Relaxed structures from a DFT study of Si2Cl6 adsorbed on Si(111), with one H on each top Si atom

They can include metastable forms and reference structures, such as a clean host or a free molecule. Learned potentials proposed many of the starting structures, and made any amorphous part.

A slab (Cl6H18Si56), relaxed in r2SCAN+rVV10 with the first 27 atoms held:
80
Lattice="11.531 0 0 -5.7655 9.9862 0 0 0 31" pbc="T T F"
H 1.922 1.11 5
H 5.766 1.11 5
H 9.609 1.11 5
H 0 4.438 5
H 3.844 4.438 5
H 7.687 4.438 5
H -1.922 7.767 5
H 1.922 7.767 5
H 5.766 7.767 5
Si 1.922 1.11 6.496
Si 5.766 1.11 6.496
Si 9.609 1.11 6.496
Si 0 4.438 6.496
Si 3.844 4.438 6.496
Si 7.687 4.438 6.496
Si -1.922 7.767 6.496
Si 1.922 7.767 6.496
Si 5.766 7.767 6.496
Si 0 0 7.28
Si 3.844 0 7.28
Si 7.687 0 7.28
Si -1.922 3.329 7.28
Si 1.922 3.329 7.28
Si 5.766 3.329 7.28
Si -3.844 6.657 7.28
Si 0 6.657 7.28
Si 3.844 6.657 7.28
Si 0.001 0.001 9.629
Si 3.844 0 9.628
Si 7.691 0.002 9.627
Si -1.921 3.33 9.629
Si 1.923 3.329 9.629
Si 5.767 3.33 9.63
Si -3.843 6.657 9.631
Si 0 6.658 9.629
Si 3.846 6.657 9.63
Si 0.001 2.22 10.416
Si 3.845 2.219 10.414
Si 7.689 2.22 10.416
Si -1.92 5.548 10.419
Si 1.922 5.549 10.414
Si 5.767 5.548 10.423
Si -3.843 8.877 10.417
Si 0.005 8.879 10.409
Si 3.845 8.877 10.415
Si 0.001 2.22 12.768
Si 3.846 2.218 12.765
Si 7.69 2.221 12.767
Si 5.768 5.548 12.778
Si -1.919 5.55 12.771
Si 1.922 5.55 12.764
Si -3.842 8.878 12.769
Si 0.008 8.881 12.756
Si 3.846 8.878 12.767
Si 1.924 1.111 13.529
Si 5.769 1.111 13.528
Si 9.611 1.11 13.531
Si 0.003 4.439 13.53
Si 3.84 4.436 13.526
Si 7.692 4.438 13.535
Si -1.912 7.775 13.516
Si 1.924 7.768 13.528
Si 5.767 7.771 13.532
H 1.925 1.118 15.025
H 5.767 1.105 15.024
H 9.613 1.109 15.027
H 0.011 4.434 15.027
H 3.818 4.425 15.021
H 7.699 4.426 15.03
H -1.889 7.792 15.006
H 1.919 7.768 15.024
H 5.761 7.781 15.027
Cl 5.52 5.448 17.233
Cl -1.851 5.923 17.296
Cl -3.608 8.762 17.303
Si -3.085 7.121 18.387
Si 6.521 5.934 18.937
Cl 7.04 4.238 19.93
Cl 5.335 7.092 20.116
Cl -2.138 7.706 20.088

A slab (Cl6H18Si56), relaxed in r2SCAN+rVV10 with the first 27 atoms held:
80
Lattice="11.531 0 0 -5.7655 9.9862 0 0 0 31" pbc="T T F"
H 1.922 1.11 5
H 5.766 1.11 5
H 9.609 1.11 5
H 0 4.438 5
H 3.844 4.438 5
H 7.687 4.438 5
H -1.922 7.767 5
H 1.922 7.767 5
H 5.766 7.767 5
Si 1.922 1.11 6.496
Si 5.766 1.11 6.496
Si 9.609 1.11 6.496
Si 0 4.438 6.496
Si 3.844 4.438 6.496
Si 7.687 4.438 6.496
Si -1.922 7.767 6.496
Si 1.922 7.767 6.496
Si 5.766 7.767 6.496
Si 0 0 7.28
Si 3.844 0 7.28
Si 7.687 0 7.28
Si -1.922 3.329 7.28
Si 1.922 3.329 7.28
Si 5.766 3.329 7.28
Si -3.844 6.657 7.28
Si 0 6.657 7.28
Si 3.844 6.657 7.28
Si 0.001 0 9.63
Si 3.844 0.002 9.631
Si 7.688 0 9.63
Si -1.921 3.327 9.627
Si 1.923 3.329 9.63
Si 5.765 3.329 9.63
Si -3.842 6.659 9.627
Si 0 6.659 9.627
Si 3.844 6.658 9.629
Si 0.001 2.219 10.416
Si 3.845 2.219 10.423
Si 7.688 2.219 10.416
Si -1.921 5.546 10.41
Si 1.921 5.549 10.412
Si 5.769 5.549 10.412
Si -3.842 8.877 10.417
Si 0 8.877 10.418
Si 3.845 8.877 10.418
Si 0.001 2.218 12.767
Si 3.845 2.222 12.778
Si 7.689 2.218 12.767
Si -1.921 5.543 12.758
Si 1.92 5.551 12.761
Si 5.77 5.551 12.761
Si -3.842 8.877 12.77
Si 0.001 8.877 12.77
Si 3.845 8.876 12.771
Si 1.922 1.109 13.534
Si 5.77 1.11 13.533
Si 9.611 1.11 13.531
Si 0.002 4.438 13.526
Si 3.845 4.449 13.518
Si 7.689 4.438 13.526
Si -1.92 7.76 13.522
Si 1.923 7.766 13.532
Si 5.768 7.766 13.532
H 1.907 1.105 15.028
H 5.786 1.107 15.028
H 9.611 1.112 15.028
H -0.005 4.444 15.022
H 7.697 4.443 15.022
H 3.845 4.481 15.008
H -1.921 7.732 15.016
H 1.922 7.76 15.028
H 5.77 7.761 15.028
Cl -1.892 9.687 17.205
Cl 2.183 3.477 17.295
Cl 5.523 3.497 17.298
Si 3.855 3.062 18.38
Si 3.865 0.798 18.919
Cl 2.2 0.359 20.001
Cl 5.527 0.373 20.01
Cl 3.846 4.17 20.085

A slab (Cl6H18Si56), relaxed in r2SCAN+rVV10 with the first 27 atoms held:
80
Lattice="11.531 0 0 -5.7655 9.9862 0 0 0 31" pbc="T T F"
H 1.922 1.11 5
H 5.766 1.11 5
H 9.609 1.11 5
H 0 4.438 5
H 3.844 4.438 5
H 7.687 4.438 5
H -1.922 7.767 5
H 1.922 7.767 5
H 5.766 7.767 5
Si 1.922 1.11 6.496
Si 5.766 1.11 6.496
Si 9.609 1.11 6.496
Si 0 4.438 6.496
Si 3.844 4.438 6.496
Si 7.687 4.438 6.496
Si -1.922 7.767 6.496
Si 1.922 7.767 6.496
Si 5.766 7.767 6.496
Si 0 0 7.28
Si 3.844 0 7.28
Si 7.687 0 7.28
Si -1.922 3.329 7.28
Si 1.922 3.329 7.28
Si 5.766 3.329 7.28
Si -3.844 6.657 7.28
Si 0 6.657 7.28
Si 3.844 6.657 7.28
Si 3.845 -0.001 9.628
Si 7.689 -0.001 9.631
Si -1.921 3.327 9.63
Si 1.921 3.328 9.629
Si 5.767 3.328 9.627
Si -3.843 6.656 9.628
Si 0.001 6.656 9.629
Si 3.843 6.657 9.629
Si -5.766 9.985 9.63
Si 0.001 2.217 10.42
Si 3.845 2.219 10.411
Si 7.687 2.219 10.419
Si -1.92 5.546 10.415
Si 1.923 5.546 10.418
Si 5.766 5.547 10.412
Si -3.842 8.875 10.412
Si 0.002 8.874 10.414
Si 3.845 8.874 10.421
Si 0.002 2.215 12.773
Si 3.846 2.219 12.759
Si 7.686 2.218 12.772
Si -1.919 5.545 12.766
Si 1.922 5.544 12.77
Si 5.766 5.547 12.762
Si -3.839 8.874 12.762
Si 0.001 8.873 12.764
Si 3.846 8.873 12.775
Si 1.93 1.105 13.525
Si 5.762 1.105 13.525
Si 9.608 1.108 13.529
Si 0.001 4.434 13.534
Si 3.847 4.436 13.528
Si 7.688 4.441 13.526
Si -1.919 7.764 13.529
Si 1.921 7.763 13.531
Si 5.773 7.763 13.527
H 1.952 1.1 15.019
H 5.745 1.097 15.02
H 9.599 1.112 15.021
H -0.001 4.436 15.03
H 3.852 4.433 15.025
H 7.686 4.459 15.021
H -1.92 7.766 15.024
H 1.91 7.759 15.027
H 5.792 7.753 15.022
Cl 7.519 2.323 17.208
Cl 3.94 8.807 17.286
Cl 0.058 1.57 17.358
Si 10.277 0.421 18.406
Si 8.394 1.685 18.929
Cl 7.082 0.533 19.972
Cl 8.943 3.29 20.05
Cl 5.39 9.759 20.12

A slab (Cl6H18Si56), relaxed in r2SCAN+rVV10 with the first 27 atoms held:
80
Lattice="11.531 0 0 -5.7655 9.9862 0 0 0 31" pbc="T T F"
H 1.922 1.11 5
H 5.766 1.11 5
H 9.609 1.11 5
H 0 4.438 5
H 3.844 4.438 5
H 7.687 4.438 5
H -1.922 7.767 5
H 1.922 7.767 5
H 5.766 7.767 5
Si 1.922 1.11 6.496
Si 5.766 1.11 6.496
Si 9.609 1.11 6.496
Si 0 4.438 6.496
Si 3.844 4.438 6.496
Si 7.687 4.438 6.496
Si -1.922 7.767 6.496
Si 1.922 7.767 6.496
Si 5.766 7.767 6.496
Si 0 0 7.28
Si 3.844 0 7.28
Si 7.687 0 7.28
Si -1.922 3.329 7.28
Si 1.922 3.329 7.28
Si 5.766 3.329 7.28
Si -3.844 6.657 7.28
Si 0 6.657 7.28
Si 3.844 6.657 7.28
Si -1.921 3.328 9.629
Si 1.921 3.328 9.629
Si 5.767 3.329 9.627
Si -3.844 6.656 9.63
Si 0.001 6.655 9.629
Si 3.845 6.656 9.631
Si -5.766 9.985 9.63
Si -1.922 9.984 9.627
Si 1.922 9.983 9.628
Si 0.001 2.217 10.418
Si 3.846 2.218 10.408
Si 7.688 2.216 10.41
Si -1.92 5.546 10.416
Si 1.924 5.546 10.42
Si 5.767 5.546 10.421
Si -3.843 8.875 10.417
Si -0.001 8.875 10.414
Si 3.844 8.875 10.418
Si 0.001 2.217 12.771
Si 3.848 2.217 12.755
Si 7.688 2.213 12.758
Si -1.919 5.545 12.768
Si 1.925 5.545 12.774
Si 5.769 5.544 12.775
Si -3.843 8.875 12.768
Si -0.003 8.874 12.764
Si 3.843 8.874 12.771
Si 1.93 1.11 13.523
Si 5.767 1.107 13.525
Si 9.608 1.108 13.529
Si 0.002 4.436 13.534
Si 3.848 4.429 13.53
Si 7.693 4.428 13.524
Si -1.923 7.764 13.532
Si 1.918 7.767 13.528
Si 5.766 7.766 13.529
H 1.951 1.123 15.018
H 5.766 1.111 15.02
H 9.593 1.115 15.024
H 0 4.436 15.03
H 3.849 4.404 15.024
H 7.706 4.405 15.018
H -1.921 7.765 15.028
H 1.899 7.781 15.022
H 5.769 7.772 15.021
Cl 0.179 0.082 17.208
Cl 3.636 6.633 17.222
Cl 6.906 6.034 17.4
Si 5.293 6.773 18.395
Si 5.66 9.009 18.922
Cl 4.041 9.738 19.914
Cl 5.008 5.711 20.105
Cl -4.217 9.161 20.096
